Relaxed structures: R-3c Al2O3(01-12) on Pnnm FeSe2(010)

2 cells of Al2O3(01-12) on 3 of FeSe2(010), with [2-1-10] along [100]; the film is strained by +4.8% and +0.4% in the plane and −1.6% along its normal. The learned potential PET-MAD placed the film on the substrate, for up to three pairs of terminations. DFT then relaxed up to 6 Å on each side of the interface, with the rest of the substrate held and the rest of the film rigid, and the same atoms of each slab alone.

The interface (40 Al, 24 Fe, 60 O and 48 Se atoms), relaxed in r2SCAN+rVV10:
172
Lattice="0 4.7704 0 -10.7149 0 0 0 0 53.76" pbc="T T F"
Se -7.144 3.744 7.288
Se -3.573 3.744 7.288
Se -0.001 3.744 7.288
Fe -8.931 2.478 8.189
Fe -5.359 2.478 8.189
Fe -1.788 2.478 8.189
Se -7.145 1.02 8.765
Se -3.573 1.02 8.765
Se -0.001 1.02 8.765
Se -8.931 3.416 10.197
Se -5.359 3.416 10.197
Se -1.788 3.416 10.197
Fe -7.145 4.764 10.95
Fe -3.573 4.764 10.95
Fe -0.001 4.764 10.95
Se -8.931 1.367 11.698
Se -5.359 1.367 11.698
Se -1.788 1.367 11.698
Se -7.143 3.752 13.067
Se -3.572 3.752 13.067
Se 0 3.752 13.067
Fe -8.929 2.385 13.817
Fe -5.357 2.385 13.817
Fe -1.786 2.385 13.817
Se -7.143 1.018 14.567
Se -3.572 1.018 14.567
Se 0 1.018 14.567
Se -8.929 3.403 15.939
Se -5.357 3.403 15.939
Se -1.786 3.403 15.939
Fe -7.143 0 16.689
Fe -3.572 0 16.689
Fe 0 0 16.689
Se -8.929 1.367 17.44
Se -5.357 1.367 17.44
Se -1.786 1.367 17.44
Se -7.143 3.752 18.812
Se -3.572 3.752 18.812
Se 0 3.752 18.812
Fe -8.929 2.385 19.562
Fe -5.357 2.385 19.562
Fe -1.786 2.385 19.562
Se -7.143 1.018 20.312
Se -3.572 1.018 20.312
Se 0 1.018 20.312
Se -8.929 3.403 21.684
Se -5.357 3.403 21.684
Se -1.786 3.403 21.684
Fe -7.143 0 22.434
Fe -3.572 0 22.434
Fe 0 0 22.434
Se -8.929 1.367 23.185
Se -5.357 1.367 23.185
Se -1.786 1.367 23.185
Se -7.147 3.743 24.547
Se -3.571 3.743 24.552
Se -0.006 3.75 24.564
Fe -8.943 2.378 25.303
Fe -5.355 2.374 25.311
Fe -1.787 2.381 25.309
Se -7.152 1.018 26.02
Se -3.574 1.003 26.05
Se -0.004 1.025 26.078
Se -8.953 3.41 27.458
Se -5.35 3.407 27.453
Se -1.794 3.418 27.452
Fe -7.146 0.032 28.042
Fe -3.571 0.044 28.14
Fe -0.032 0.036 28.181
Se -5.385 1.298 28.811
Se -8.818 1.458 28.932
Se -1.883 1.458 28.897
O -3.428 4.329 30.603
O -0.687 3.623 30.727
O -6.141 3.57 30.77
O -8.77 4.385 30.832
Al -5.176 0.29 31.116
Al -2.436 2.868 31.064
Al -7.857 2.858 31.166
Al -10.494 0.308 31.25
O -6.733 1.335 31.737
O -4.016 1.815 31.682
O -1.335 1.339 31.753
O -9.422 1.834 31.796
Al -2.87 0.419 32.42
Al -5.537 2.75 32.413
Al -8.188 0.402 32.476
Al -0.192 2.768 32.459
O -2.106 3.529 32.816
O -4.742 4.409 32.822
O -7.459 3.517 32.889
O -10.151 4.398 32.916
O -2.961 1.132 34.132
O -5.624 2.032 34.13
O -8.312 1.128 34.163
O -0.294 2.04 34.158
Al -4.841 0.384 34.516
Al -7.531 2.78 34.541
Al -2.177 2.784 34.516
Al -10.219 0.389 34.554
O -9.036 3.698 35.228
O -3.679 3.702 35.2
O -6.348 4.237 35.209
O -1.01 4.238 35.212
Al -7.863 0.388 35.884
Al -2.506 0.388 35.884
Al -10.542 2.778 35.881
Al -5.185 2.778 35.881
O -9.758 1.124 36.248
O -4.401 1.124 36.248
O -7.081 2.046 36.246
O -1.723 2.046 36.246
O -10.63 3.51 37.576
O -5.272 3.51 37.576
O -7.951 4.424 37.575
O -2.594 4.424 37.575
Al -9.843 0.394 37.94
Al -4.486 0.394 37.94
Al -7.161 2.774 37.941
Al -1.804 2.774 37.941
O -5.988 1.313 38.616
O -0.631 1.313 38.616
O -8.67 1.854 38.618
O -3.313 1.854 38.618
Al -7.494 0.393 39.297
Al -2.137 0.393 39.297
Al -10.173 2.774 39.3
Al -4.816 2.774 39.3
O -6.711 3.509 39.664
O -1.353 3.509 39.664
O -9.39 4.431 39.663
O -4.033 4.431 39.663
O -7.582 1.125 40.992
O -2.224 1.125 40.992
O -10.261 2.039 40.991
O -4.903 2.039 40.991
Al -9.471 0.389 41.357
Al -4.114 0.389 41.357
Al -6.795 2.779 41.356
Al -1.438 2.779 41.356
O -8.298 3.698 42.032
O -2.94 3.698 42.032
O -5.622 4.239 42.035
O -0.265 4.239 42.035
Al -7.127 0.384 42.711
Al -1.769 0.384 42.711
Al -9.806 2.783 42.711
Al -4.448 2.783 42.711
O -9.024 1.137 43.11
O -3.666 1.137 43.11
O -6.344 2.03 43.109
O -0.987 2.03 43.109
O -9.868 3.531 44.357
O -4.51 3.531 44.357
O -7.189 4.406 44.357
O -1.831 4.406 44.357
Al -9.129 0.421 44.825
Al -3.771 0.421 44.825
Al -6.45 2.746 44.825
Al -1.093 2.746 44.825
O -10.615 1.338 45.583
O -5.257 1.338 45.583
O -7.936 1.828 45.582
O -2.579 1.828 45.582
Al -6.84 0.246 46.059
Al -1.483 0.246 46.059
Al -9.52 2.921 46.059
Al -4.163 2.921 46.059
O -5.874 3.569 46.461
O -0.517 3.569 46.461
O -8.553 4.368 46.461
O -3.196 4.368 46.461

The strained slab of R-3c Al2O3(01-12) alone (40 Al and 60 O atoms), relaxed in r2SCAN+rVV10:
100
Lattice="0 4.7704 0 -10.7149 0 0 0 0 28.8" pbc="T T F"
O -6.12 3.537 6.566
O -0.763 3.537 6.566
O -8.799 4.334 6.566
O -3.441 4.334 6.566
Al -10.512 0.213 6.965
Al -5.154 0.213 6.965
Al -7.833 2.888 6.965
Al -2.476 2.888 6.965
O -6.738 1.306 7.446
O -1.381 1.306 7.446
O -9.417 1.795 7.446
O -4.06 1.795 7.446
Al -8.227 0.387 8.198
Al -2.87 0.387 8.198
Al -5.549 2.714 8.198
Al -0.191 2.714 8.198
O -7.49 3.496 8.667
O -2.133 3.496 8.667
O -10.169 4.375 8.667
O -4.811 4.375 8.667
O -8.332 1.102 9.909
O -2.974 1.102 9.909
O -5.652 1.998 9.909
O -0.294 1.998 9.909
Al -10.229 0.35 10.315
Al -4.871 0.35 10.315
Al -7.552 2.75 10.315
Al -2.194 2.75 10.315
O -9.054 3.668 10.999
O -3.697 3.668 10.999
O -6.375 4.203 10.999
O -1.017 4.203 10.999
Al -7.879 0.355 11.659
Al -2.522 0.355 11.659
Al -10.558 2.744 11.656
Al -5.201 2.744 11.656
O -9.775 1.09 12.023
O -4.417 1.09 12.023
O -7.097 2.013 12.021
O -1.74 2.013 12.021
O -10.646 3.476 13.351
O -5.288 3.476 13.351
O -7.967 4.39 13.35
O -2.61 4.39 13.35
Al -9.859 0.36 13.715
Al -4.502 0.36 13.715
Al -7.178 2.74 13.716
Al -1.82 2.74 13.716
O -6.004 1.279 14.391
O -0.647 1.279 14.391
O -8.686 1.82 14.393
O -3.329 1.82 14.393
Al -7.51 0.359 15.072
Al -2.153 0.359 15.072
Al -10.189 2.74 15.076
Al -4.832 2.74 15.076
O -6.727 3.475 15.439
O -1.369 3.475 15.439
O -9.407 4.398 15.438
O -4.049 4.398 15.438
O -7.598 1.091 16.767
O -2.24 1.091 16.767
O -10.277 2.005 16.767
O -4.92 2.005 16.767
Al -9.487 0.355 17.132
Al -4.13 0.355 17.132
Al -6.811 2.745 17.131
Al -1.454 2.745 17.131
O -8.314 3.665 17.807
O -2.956 3.665 17.807
O -5.638 4.205 17.81
O -0.281 4.205 17.81
Al -7.143 0.351 18.486
Al -1.785 0.351 18.486
Al -9.822 2.749 18.486
Al -4.464 2.749 18.486
O -9.04 1.103 18.885
O -3.682 1.103 18.885
O -6.361 1.996 18.884
O -1.003 1.996 18.884
O -9.884 3.497 20.132
O -4.526 3.497 20.132
O -7.205 4.372 20.132
O -1.847 4.372 20.132
Al -9.145 0.387 20.6
Al -3.787 0.387 20.6
Al -6.466 2.712 20.6
Al -1.109 2.712 20.6
O -10.631 1.304 21.358
O -5.273 1.304 21.358
O -7.952 1.794 21.357
O -2.595 1.794 21.357
Al -6.857 0.212 21.834
Al -1.499 0.212 21.834
Al -9.536 2.888 21.834
Al -4.179 2.888 21.834
O -5.89 3.535 22.236
O -0.533 3.535 22.236
O -8.57 4.334 22.235
O -3.212 4.334 22.235
